Relaxed structures: R-3 CaPdF6(10-11) on P43212 ZnP2(001)

4 cells of CaPdF6(10-11) on 4 of ZnP2(001), with [1-210] along [100]; the film is strained by −0.4% and −1.5% in the plane and +1.4% along its normal. The learned potential PET-MAD placed the film on the substrate, for up to three pairs of terminations. DFT then relaxed up to 6 Å on each side of the interface, with the rest of the substrate held and the rest of the film rigid, and the same atoms of each slab alone.

The interface (20 Ca, 120 F, 64 P, 20 Pd and 32 Zn atoms), relaxed in r2SCAN+rVV10:
256
Lattice="-10.0732 0 0 -5.0366 -10.0732 0 0 0 51.84" pbc="T T F"
P -11.48 -9.062 6.779
P -6.443 -9.062 6.779
P -11.48 -4.025 6.779
P -6.443 -4.025 6.779
Zn -8.041 -5.67 7.186
Zn -3.005 -5.67 7.186
Zn -8.041 -0.633 7.186
Zn -3.005 -0.633 7.186
P -12.478 -7.681 8.129
P -7.441 -7.681 8.129
P -7.441 -2.644 8.129
P -2.405 -2.644 8.129
P -15.076 -10.038 8.174
P -10.039 -10.038 8.174
P -10.039 -5.001 8.174
P -5.003 -5.001 8.174
P -14.139 -8.483 9.372
P -9.102 -8.483 9.372
P -9.102 -3.447 9.372
P -4.066 -3.447 9.372
Zn -10.771 -6.805 9.518
Zn -5.735 -6.805 9.518
Zn -10.771 -1.768 9.518
Zn -5.735 -1.768 9.518
Zn -13.366 -9.392 11.371
Zn -8.33 -9.392 11.371
Zn -8.33 -4.355 11.371
Zn -3.293 -4.355 11.371
P -11.679 -6.036 11.525
P -6.642 -6.036 11.525
P -6.642 -0.999 11.525
P -1.606 -0.999 11.525
P -10.115 -5.133 12.719
P -5.078 -5.133 12.719
P -10.115 -0.096 12.719
P -5.078 -0.096 12.719
P -12.55 -7.651 12.754
P -7.513 -7.651 12.754
P -7.513 -2.615 12.754
P -2.477 -2.615 12.754
P -10.986 -8.554 13.948
P -5.949 -8.554 13.948
P -10.986 -3.518 13.948
P -5.949 -3.518 13.948
Zn -9.298 -6.873 14.102
Zn -4.262 -6.873 14.102
Zn -9.298 -1.837 14.102
Zn -4.262 -1.837 14.102
Zn -11.91 -9.298 15.963
Zn -6.873 -9.298 15.963
Zn -11.91 -4.262 15.963
Zn -6.873 -4.262 15.963
P -8.554 -5.949 16.117
P -3.518 -5.949 16.117
P -8.554 -0.913 16.117
P -3.518 -0.913 16.117
P -12.688 -7.513 17.311
P -7.651 -7.513 17.311
P -10.169 -5.078 17.346
P -5.133 -5.078 17.346
P -7.651 -2.477 17.311
P -2.615 -2.477 17.311
P -5.133 -0.042 17.346
P -0.096 -0.042 17.346
P -6.031 -1.604 18.54
P -11.072 -6.637 18.555
P -6.037 -6.645 18.552
P -1.006 -1.602 18.56
Zn -9.375 -8.335 18.726
Zn -4.361 -8.326 18.67
Zn -9.394 -3.282 18.675
Zn -4.347 -3.289 18.698
Zn -11.916 -5.673 20.522
Zn -6.796 -0.668 20.534
Zn -6.762 -5.802 20.619
P -8.444 -4.072 20.648
Zn -1.762 -0.712 20.604
P -13.543 -9.073 20.682
P -8.468 -9.088 20.752
P -3.478 -3.964 20.757
P -10.053 -4.894 21.849
P -10.07 -10.002 21.948
P -5.028 -9.939 21.915
P -12.75 -7.423 21.874
P -5.07 -4.867 21.938
P -7.575 -2.454 21.863
P -2.609 -2.381 22.03
P -7.549 -7.54 22.055
P -9.305 -6.594 22.878
P -9.236 -1.585 22.973
P -4.262 -6.51 23.133
Zn -11.034 -8.232 23.325
P -4.146 -1.421 23.265
Zn -10.958 -3.169 23.538
Zn -5.81 -3.113 23.478
Zn -6.061 -8.621 23.866
F -3.225 -5.656 24.005
F -8.362 -0.88 24.102
F -1.228 -0.455 24.382
F -7.384 -5.675 24.705
F -9.759 -8.787 24.81
F -10.334 -4.733 24.815
F -7.288 -3.006 24.904
F -11.962 -7.562 24.954
F -4.439 -8.837 25.12
F -5.071 -4.144 25.121
F -2.101 -2.882 25.064
F -7.327 -8.44 25.513
Pd -8.654 -9.961 25.955
Ca -9.145 -6.689 25.965
Pd -12.744 -8.976 26.109
Pd -6.718 -4.422 26.099
Pd -11.657 -4.369 26.25
F -4.855 -1.297 26.395
Ca -0.452 -0.398 26.603
F -8.43 -4.669 26.938
F -9.958 -2.475 26.896
F -11.099 -8.972 27.102
F -6.053 -5.907 27.104
F -10.939 -5.974 27.197
F -8.308 -0.45 27.2
F -2.54 -0.841 27.303
F -2.932 -3.95 27.569
F -6.341 -3.167 27.597
F -5.223 -8.659 27.707
F -8.852 -7.832 27.771
Ca -4.001 -2.282 28.443
Ca -8.488 -2.432 28.494
Ca -11.129 -7.513 28.758
Ca -6.473 -7.367 28.763
F -8.126 -5.92 29.121
F -10.598 -1.087 29.145
F -5.73 -1.016 29.086
F -13.139 -6.2 29.186
F -9.649 -3.96 29.813
F -4.677 -3.979 29.834
F -7.299 -9.071 29.879
F -12.286 -9.034 29.883
F -10.405 -6.517 30.542
F -5.369 -6.517 30.542
F -7.887 -1.481 30.542
F -2.85 -1.481 30.542
Pd -8.857 -5.416 30.774
Pd -3.821 -5.416 30.774
Pd -6.339 -0.38 30.774
Pd -1.302 -0.38 30.774
F -9.828 -9.351 31.006
F -4.791 -9.351 31.006
F -7.309 -4.314 31.006
F -2.273 -4.314 31.006
F -13.03 -6.846 31.701
F -7.993 -6.846 31.701
F -10.511 -1.81 31.701
F -5.475 -1.81 31.701
F -12.055 -9.778 32.431
F -7.019 -9.778 32.431
F -9.537 -4.741 32.431
F -4.5 -4.741 32.431
Ca -13.895 -8.553 32.903
Ca -8.858 -8.553 32.903
Ca -11.377 -3.516 32.903
Ca -6.34 -3.516 32.903
F -10.698 -7.324 33.372
F -5.661 -7.324 33.372
F -8.179 -2.288 33.372
F -3.143 -2.288 33.372
F -12.245 -5.221 34.101
F -7.209 -5.221 34.101
F -9.727 -0.184 34.101
F -4.69 -0.184 34.101
F -12.924 -7.749 34.797
F -7.887 -7.749 34.797
F -10.405 -2.713 34.797
F -5.369 -2.713 34.797
Pd -11.376 -6.648 35.029
Pd -6.339 -6.648 35.029
Pd -8.857 -1.612 35.029
Pd -3.821 -1.612 35.029
F -9.828 -5.546 35.26
F -4.791 -5.546 35.26
F -7.309 -0.51 35.26
F -2.273 -0.51 35.26
F -10.511 -8.079 35.955
F -5.475 -8.079 35.955
F -7.993 -3.042 35.955
F -2.956 -3.042 35.955
F -12.055 -5.974 36.685
F -7.019 -5.974 36.685
F -9.537 -0.937 36.685
F -4.5 -0.937 36.685
Ca -11.377 -9.785 37.157
Ca -6.34 -9.785 37.157
Ca -8.858 -4.748 37.157
Ca -3.822 -4.748 37.157
F -13.216 -8.557 37.626
F -8.179 -8.557 37.626
F -10.698 -3.52 37.626
F -5.661 -3.52 37.626
F -9.727 -6.453 38.356
F -4.69 -6.453 38.356
F -7.209 -1.417 38.356
F -2.172 -1.417 38.356
F -10.405 -8.982 39.051
F -5.369 -8.982 39.051
F -7.887 -3.945 39.051
F -2.85 -3.945 39.051
Pd -13.894 -7.881 39.283
Pd -8.857 -7.881 39.283
Pd -11.376 -2.844 39.283
Pd -6.339 -2.844 39.283
F -12.346 -6.779 39.515
F -7.309 -6.779 39.515
F -9.828 -1.742 39.515
F -4.791 -1.742 39.515
F -13.031 -9.343 40.138
F -5.476 -4.307 40.138
F -8.002 -9.309 40.234
F -10.52 -4.273 40.234
F -9.578 -7.118 40.897
F -2.023 -2.082 40.897
F -4.589 -7.441 40.963
F -7.107 -2.405 40.963
Ca -11.498 -5.91 41.426
Ca -3.943 -0.873 41.426
Ca -6.15 -5.958 41.475
Ca -8.669 -0.921 41.475
F -3.725 -5.334 41.681
F -6.243 -0.298 41.681
F -5.422 -9.769 42.071
F -7.94 -4.733 42.071
F -11.948 -7.83 42.41
F -4.393 -2.794 42.41
F -7.239 -7.704 42.658
F -9.758 -2.668 42.658
F -9.45 -8.93 42.821
F -11.968 -3.894 42.821
Pd -11.259 -9.4 43.313
F -10.077 -5.588 43.312
Pd -3.704 -4.364 43.313
F -2.522 -0.552 43.312
F -13.046 -9.996 43.558
Pd -6.286 -9.103 43.632
F -5.491 -4.959 43.558
Pd -8.805 -4.066 43.632
F -5.02 -7.771 43.9
F -7.538 -2.734 43.9
F -2.949 -5.874 44.139
F -5.468 -0.838 44.139
Ca -8.997 -7.325 44.313
Ca -1.442 -2.288 44.313
F -7.922 -5.385 44.694
F -0.367 -0.349 44.694
F -10.943 -8.327 44.903
F -3.388 -3.291 44.903
F -7.302 -8.515 45.168
F -9.82 -3.478 45.168

The strained slab of R-3 CaPdF6(10-11) alone (20 Ca, 120 F and 20 Pd atoms), relaxed in r2SCAN+rVV10:
160
Lattice="-10.0732 0 0 -5.0366 -10.0732 0 0 0 33.6" pbc="T T F"
F -7.721 -9.782 6.668
F -10.238 -4.745 6.668
F -14.11 -9.991 6.938
F -6.551 -4.963 6.939
F -9.63 -7.889 7.159
F -2.073 -2.853 7.157
Ca -8.531 -5.951 7.487
Ca -0.977 -0.913 7.486
F -4.51 -7.414 7.719
F -7.022 -2.384 7.701
F -12.509 -5.506 7.917
F -4.957 -0.469 7.917
Pd -8.734 -9.209 8.204
Pd -11.251 -4.172 8.204
F -12.048 -8.335 8.285
F -4.489 -3.301 8.283
Pd -13.833 -8.928 8.533
F -7.474 -7.686 8.527
Pd -6.276 -3.892 8.529
F -9.991 -2.648 8.526
F -5.575 -9.401 8.994
F -8.092 -4.36 8.99
F -10.295 -5.582 9.158
F -2.742 -0.546 9.157
F -5.585 -5.451 9.431
F -8.101 -0.42 9.423
F -9.607 -8.564 9.767
F -2.051 -3.527 9.766
F -13.817 -7.959 10.168
F -6.262 -2.916 10.159
Ca -3.833 -2.283 10.349
Ca -6.031 -7.369 10.403
Ca -11.387 -7.318 10.35
Ca -8.55 -2.333 10.404
F -7.958 -6.159 10.938
F -12.95 -5.848 10.874
F -10.476 -1.123 10.939
F -5.392 -0.811 10.875
F -7.008 -9.01 11.593
F -9.527 -3.974 11.594
F -12.05 -8.975 11.692
F -4.496 -3.938 11.693
F -10.224 -6.501 12.317
F -5.188 -6.501 12.317
F -7.706 -1.464 12.317
F -2.669 -1.464 12.317
Pd -8.676 -5.399 12.549
Pd -3.639 -5.399 12.549
Pd -6.158 -0.363 12.549
Pd -1.121 -0.363 12.549
F -14.683 -9.334 12.781
F -9.646 -9.334 12.781
F -12.165 -4.298 12.781
F -7.128 -4.298 12.781
F -12.848 -6.83 13.476
F -7.812 -6.83 13.476
F -10.33 -1.793 13.476
F -5.293 -1.793 13.476
F -11.874 -9.761 14.206
F -6.837 -9.761 14.206
F -9.356 -4.725 14.206
F -4.319 -4.725 14.206
Ca -13.713 -8.536 14.678
Ca -8.677 -8.536 14.678
Ca -11.195 -3.499 14.678
Ca -6.159 -3.499 14.678
F -10.516 -7.308 15.147
F -5.48 -7.308 15.147
F -7.998 -2.271 15.147
F -2.962 -2.271 15.147
F -12.064 -5.204 15.876
F -7.027 -5.204 15.876
F -9.546 -0.168 15.876
F -4.509 -0.168 15.876
F -12.742 -7.733 16.572
F -7.706 -7.733 16.572
F -10.224 -2.696 16.572
F -5.188 -2.696 16.572
Pd -11.194 -6.632 16.804
Pd -6.158 -6.632 16.804
Pd -8.676 -1.595 16.804
Pd -3.639 -1.595 16.804
F -9.646 -5.53 17.035
F -4.61 -5.53 17.035
F -7.128 -0.493 17.035
F -2.091 -0.493 17.035
F -10.33 -8.062 17.73
F -5.293 -8.062 17.73
F -7.812 -3.026 17.73
F -2.775 -3.026 17.73
F -11.874 -5.957 18.46
F -6.837 -5.957 18.46
F -9.356 -0.92 18.46
F -4.319 -0.92 18.46
Ca -11.195 -9.768 18.932
Ca -6.159 -9.768 18.932
Ca -8.677 -4.732 18.932
Ca -3.64 -4.732 18.932
F -13.035 -8.54 19.401
F -7.998 -8.54 19.401
F -10.516 -3.503 19.401
F -5.48 -3.503 19.401
F -9.546 -6.437 20.131
F -4.509 -6.437 20.131
F -7.027 -1.4 20.131
F -1.991 -1.4 20.131
F -10.224 -8.965 20.826
F -5.188 -8.965 20.826
F -7.706 -3.929 20.826
F -2.669 -3.929 20.826
Pd -13.713 -7.864 21.058
Pd -8.676 -7.864 21.058
Pd -11.195 -2.827 21.058
Pd -6.158 -2.827 21.058
F -12.165 -6.762 21.29
F -7.128 -6.762 21.29
F -9.646 -1.725 21.29
F -4.61 -1.725 21.29
F -12.85 -9.327 21.913
F -5.295 -4.29 21.913
F -7.82 -9.293 22.009
F -10.338 -4.256 22.009
F -4.408 -7.425 22.738
F -9.397 -7.101 22.672
F -6.926 -2.388 22.738
F -1.842 -2.065 22.672
Ca -11.317 -5.893 23.201
Ca -3.762 -0.856 23.201
Ca -5.969 -5.941 23.25
Ca -8.487 -0.904 23.25
F -3.543 -5.318 23.456
F -6.062 -0.281 23.456
F -5.241 -9.753 23.846
F -7.759 -4.716 23.846
F -11.767 -7.814 24.185
F -4.212 -2.777 24.185
F -7.058 -7.688 24.433
F -9.576 -2.651 24.433
F -9.269 -8.914 24.596
F -11.787 -3.877 24.596
Pd -11.078 -9.384 25.088
F -9.896 -5.572 25.087
Pd -3.523 -4.347 25.088
F -2.341 -0.535 25.087
F -12.865 -9.979 25.333
F -5.31 -4.943 25.333
Pd -6.105 -9.086 25.407
Pd -8.623 -4.05 25.407
F -4.838 -7.754 25.675
F -7.357 -2.718 25.675
F -12.841 -5.858 25.914
F -5.286 -0.821 25.914
Ca -8.815 -7.308 26.088
Ca -1.261 -2.272 26.088
F -7.741 -5.369 26.469
F -0.186 -0.332 26.469
F -10.762 -8.311 26.678
F -3.207 -3.274 26.678
F -7.121 -8.499 26.943
F -9.639 -3.462 26.943
